Relaxed point defects in Cu2IrO5 (C2/c)

Each is one defect in a periodic cell, named by the atoms that it adds and removes. Nearby atoms may have rearranged, and its site needn't be the most stable one. Unless it was free, the lattice is the bulk crystal's, which may come from another functional.

One O vacancy (Cu24Ir12O59, net moment 0.2 μB), relaxed in r2SCAN:
95
Lattice="-7.4772 2.7307 6.4582 -0.088 10.5619 0.0484 0.3858 2.5783 -12.9377" pbc="T T T"
O -0.334 7.001 -11.27
O -0.272 12.319 -11.24
Cu -1.602 5.135 -11.081
Cu -1.62 10.404 -11.072
O -0.001 4.38 -10.017
O -0.071 9.682 -9.982
Ir -0.902 2.618 -9.686
Ir -0.962 7.9 -9.659
O -1.829 6.11 -9.342
O -1.876 11.393 -9.331
O -4.298 4.519 -8.759
O -4.345 9.818 -8.729
Cu -0.258 5.385 -8.258
Cu -0.325 10.656 -8.235
O -1.558 3.517 -8.081
O -1.586 8.79 -8.039
Cu -2.908 5.389 -7.859
Cu -2.964 10.681 -7.827
O -3.756 7.172 -7.369
O -3.781 12.485 -7.338
O -6.232 8.814 -6.761
O -6.308 14.104 -6.759
O -1.378 6.13 -6.741
O -1.437 11.42 -6.722
Ir -2.225 2.632 -6.453
Ir -2.279 7.89 -6.438
Ir -7.124 10.595 -6.431
O -3.12 4.423 -6.117
O -3.157 9.666 -6.113
O -0.746 3.342 -5.541
O -5.658 11.311 -5.5
O -0.839 8.585 -5.45
Cu -6.477 7.811 -5.076
Cu -1.57 5.126 -5.005
Cu -1.623 10.417 -5.001
Cu -6.427 13.136 -5.015
O -3.051 6.95 -4.853
O -2.964 12.327 -4.782
Cu -4.183 5.206 -4.682
Cu -4.282 10.439 -4.602
O -0.156 5.996 -4.154
O -5.064 8.622 -4.181
O -5.006 14.05 -4.154
O -0.228 11.281 -4.089
O -2.739 9.705 -3.525
O -2.441 4.34 -3.425
Ir -3.494 2.668 -3.226
Ir -3.607 7.901 -3.221
O -4.497 6.092 -2.968
O -4.538 11.47 -2.894
O -2.083 1.857 -2.253
O -6.937 4.585 -2.272
O -2.133 7.147 -2.318
O -6.976 9.879 -2.265
Cu -2.885 5.383 -1.819
Cu -2.982 10.677 -1.783
O -4.146 3.559 -1.614
O -4.179 8.836 -1.604
Cu -0.687 2.779 -1.402
Cu -5.528 5.437 -1.408
Cu -0.727 7.995 -1.398
Cu -5.594 10.746 -1.375
O -1.494 4.555 -0.869
O -6.328 7.261 -0.933
O -1.577 9.77 -0.886
O -6.405 12.541 -0.88
O -3.995 6.184 -0.325
O -4.051 11.473 -0.275
Ir -4.845 2.686 0.001
Ir -4.87 7.96 0.019
Ir -0.157 10.55 0.013
O -0.835 1.768 0.341
O -5.723 4.458 0.322
O -5.758 9.73 0.343
O -0.915 7.053 0.356
O -3.384 3.395 0.952
O -3.403 8.671 0.963
Cu -4.186 5.195 1.422
Cu -4.223 10.472 1.444
O -5.546 7.075 1.639
O -5.621 12.364 1.664
Cu -6.838 5.214 1.831
Cu -6.873 10.487 1.851
O -2.799 6.056 2.327
O -2.818 11.338 2.32
O -5.272 4.477 2.925
O -5.301 9.761 2.942
Ir -6.138 2.693 3.236
Ir -6.182 7.981 3.255
O -7.058 6.196 3.574
O -7.11 11.471 3.591
Cu -5.506 5.473 4.655
Cu -5.559 10.749 4.688
O -6.751 3.579 4.898
O -6.832 8.887 4.871
